Relaxed structures from a DFT study of these cases:
- MoOF4 adsorbed on amorphous Si3N4 with 4.3 NH2 and 4.3 NH per nm²
- the reaction MoOF4 → MoOF3* + F* (opening one of the surface's Si-N bonds) on amorphous Si3N4 with 4.3 NH2 and 4.3 NH per nm²
- the reaction N-H* + MoOF4 → N-MoOF3* + HF on amorphous Si3N4 with 4.3 NH2 and 4.3 NH per nm²
- the reaction MoOF4 → MoOF3* + F* on amorphous Si3N4 with 4.3 NH2 and 4.3 NH per nm²
- the reaction N-H* + MoOF4 → N-MoF4(OH)* on amorphous Si3N4 with 4.3 NH2 and 4.3 NH per nm²

They can include metastable forms and reference structures, such as a clean host or a free molecule. Learned potentials proposed many of the starting structures, and made any amorphous part.

A slab (F3H27MoN46OSi31), relaxed in r2SCAN+rVV10 with the first 39 atoms held:
109
Lattice="10.7284 0 0 0.5929 10.8538 0 0 0 27.5" pbc="T T F"
H 2.188 4.547 6
H 5.754 2.33 6.18
H 10.494 4.26 6.169
H 3.997 7.335 6.398
H 6.981 8.052 6.418
H 3.483 2.948 6.589
H 6.258 10.457 6.727
H 5.228 4.858 6.786
Si 1.007 4.578 6.898
H 1.956 8.568 7.009
H 10.335 1.802 7.178
N 3.734 6.919 7.282
Si 5.192 1.868 7.478
N 3.711 2.662 7.536
N 8.811 6.255 7.483
H 2.967 10.382 7.474
N 5.474 0.144 7.553
H 8.732 0.884 7.606
H 11.187 8.916 7.608
N 0.959 6.191 7.706
Si 7.428 7.49 7.714
N 8.138 0.096 7.828
Si 4.791 5.75 7.882
Si 2.231 7.385 7.867
N 10.335 8.554 8.019
N 1.193 3.546 8.276
Si 10.277 6.88 8.401
N 3.258 10.443 8.433
Si 10.619 2.415 8.501
N 6.178 6.616 8.522
Si 6.696 0.455 8.708
N 6.376 2.136 8.84
Si 2.89 3.427 8.774
Si 9.291 9.658 8.783
Si 8.696 4.95 8.914
N 7.897 8.588 8.904
N 9.094 3.269 8.985
N 3.942 4.813 9.137
N 2.371 7.853 9.543
Si 2.261 0.793 9.614
N 0.541 1.143 9.572
Si 3.485 9.263 9.631
Si 7.495 3.028 9.843
N 9.803 5.962 9.787
N 7.275 4.742 9.894
N 3.104 2.246 9.97
N 4.978 8.629 10.003
Si 6.638 8.918 10.041
Si 6.425 6.202 10.218
N 7.103 10.53 10.344
N 9.645 10.52 10.318
Si 3.926 5.097 10.822
N 3.418 10.559 10.813
Si 10.524 0.265 10.906
Si 1.958 7.076 11.102
N 7.033 7.593 11.102
N 5.01 6.287 11.25
N 2.295 5.345 11.272
N 7.786 2.456 11.463
Si 10.024 5.751 11.451
Si 8.422 10.34 11.515
Si 3.678 2.438 11.587
N 4.643 3.791 11.587
Si 4.7 7.948 11.62
N 0.961 9.677 11.62
N 10.507 4.11 11.819
N 11.107 7.049 11.77
N 3.029 7.991 12.148
N 4.744 1.263 12.229
N 10.477 1.355 12.285
Si 9.418 2.765 12.292
Si 1.444 4.213 12.312
Si 4.374 10.708 12.269
Si 10.631 8.574 12.439
N 8.955 8.862 12.378
N 2.213 2.677 12.483
H 5.086 4.004 12.476
N 8.715 6.025 12.512
Si 6.446 1.776 12.562
Si 7.909 7.513 12.553
N 5.252 9.279 12.596
N 7.386 0.39 12.903
Si 2.138 9.366 12.853
Si 1.286 1.407 13.203
H 8.552 5.322 13.222
N 2.933 10.839 13.324
H 5.749 9.117 13.466
H 7.882 10.688 13.74
N 6.168 2.855 13.848
N 9.006 3.207 13.908
N 1.502 4.876 13.939
H 1.508 5.897 13.923
N 0.858 8.808 13.883
N 7.027 7.637 14.04
H 6.873 3.481 14.199
H 6.396 6.882 14.279
H 5.318 2.824 14.393
H 8.553 2.519 14.494
H 9.692 3.716 14.452
H 0.938 8.192 14.679
N 0.959 1.957 14.836
H 7.597 7.843 14.85
H 10.723 1.879 15.135
F 3.441 3.457 15.252
H 1.517 1.43 15.504
Mo 1.773 4.215 15.737
F 10.647 4.234 16.149
O 2.199 5.666 16.437
F 1.894 2.965 17.151

A slab (F4H28MoN46OSi31), relaxed in r2SCAN+rVV10 with the first 39 atoms held:
111
Lattice="10.7284 0 0 0.5929 10.8538 0 0 0 27.5" pbc="T T F"
H 2.188 4.547 6
H 5.754 2.33 6.18
H 10.494 4.26 6.169
H 3.997 7.335 6.398
H 6.981 8.052 6.418
H 3.483 2.948 6.589
H 6.258 10.457 6.727
H 5.228 4.858 6.786
Si 1.007 4.578 6.898
H 1.956 8.568 7.009
H 10.335 1.802 7.178
N 3.734 6.919 7.282
Si 5.192 1.868 7.478
N 3.711 2.662 7.536
N 8.811 6.255 7.483
H 2.967 10.382 7.474
N 5.474 0.144 7.553
H 8.732 0.884 7.606
H 11.187 8.916 7.608
N 0.959 6.191 7.706
Si 7.428 7.49 7.714
N 8.138 0.096 7.828
Si 4.791 5.75 7.882
Si 2.231 7.385 7.867
N 10.335 8.554 8.019
N 1.193 3.546 8.276
Si 10.277 6.88 8.401
N 3.258 10.443 8.433
Si 10.619 2.415 8.501
N 6.178 6.616 8.522
Si 6.696 0.455 8.708
N 6.376 2.136 8.84
Si 2.89 3.427 8.774
Si 9.291 9.658 8.783
Si 8.696 4.95 8.914
N 7.897 8.588 8.904
N 9.094 3.269 8.985
N 3.942 4.813 9.137
N 2.371 7.853 9.543
Si 2.26 0.794 9.617
N 0.538 1.141 9.565
Si 3.488 9.264 9.631
Si 7.495 3.03 9.844
N 9.808 5.957 9.791
N 7.274 4.743 9.891
N 3.082 2.261 9.995
N 4.977 8.626 10.003
Si 6.637 8.916 10.042
Si 6.424 6.204 10.217
N 7.098 10.53 10.341
N 9.639 10.52 10.316
Si 3.927 5.101 10.818
N 3.425 10.561 10.807
Si 10.519 0.266 10.9
Si 1.956 7.086 11.096
N 7.038 7.588 11.098
N 2.287 5.347 11.241
N 5.008 6.291 11.238
N 7.783 2.468 11.466
Si 10.021 5.759 11.459
Si 8.415 10.335 11.513
Si 3.665 2.445 11.616
N 4.626 3.802 11.614
Si 4.693 7.946 11.623
N 0.959 9.676 11.603
N 11.109 7.052 11.783
N 10.523 4.129 11.87
N 3.023 7.993 12.144
N 4.738 1.266 12.237
N 10.474 1.358 12.269
Si 9.411 2.762 12.306
Si 1.461 4.227 12.31
Si 4.371 10.706 12.267
Si 10.624 8.589 12.437
N 8.946 8.859 12.376
N 2.211 2.699 12.549
H 5.038 4.061 12.505
N 8.718 6.027 12.523
Si 6.444 1.778 12.562
Si 7.896 7.508 12.562
N 5.255 9.279 12.589
Si 2.134 9.372 12.847
N 7.378 0.388 12.895
Si 1.26 1.404 13.236
H 8.577 5.318 13.237
N 2.932 10.84 13.308
H 5.738 9.113 13.467
H 1.158 6.025 13.717
H 7.878 10.689 13.735
N 6.194 2.819 13.883
N 8.989 3.231 13.916
N 1.647 5.132 13.871
N 0.842 8.836 13.877
N 6.991 7.618 14.03
H 6.812 3.573 14.134
H 6.286 6.91 14.216
H 8.436 2.558 14.433
H 5.303 2.849 14.352
F 4.428 5.584 14.354
H 9.839 3.385 14.453
H 0.952 8.231 14.677
N 0.766 1.887 14.805
H 7.543 7.751 14.866
F 3.381 3.386 15.027
H 10.78 1.307 15.226
Mo 2.852 5.147 15.33
H 1.517 2.024 15.467
F 2.492 6.968 15.492
O 1.592 4.614 16.623
F 3.986 5.364 16.851
H 1.947 4.602 17.522
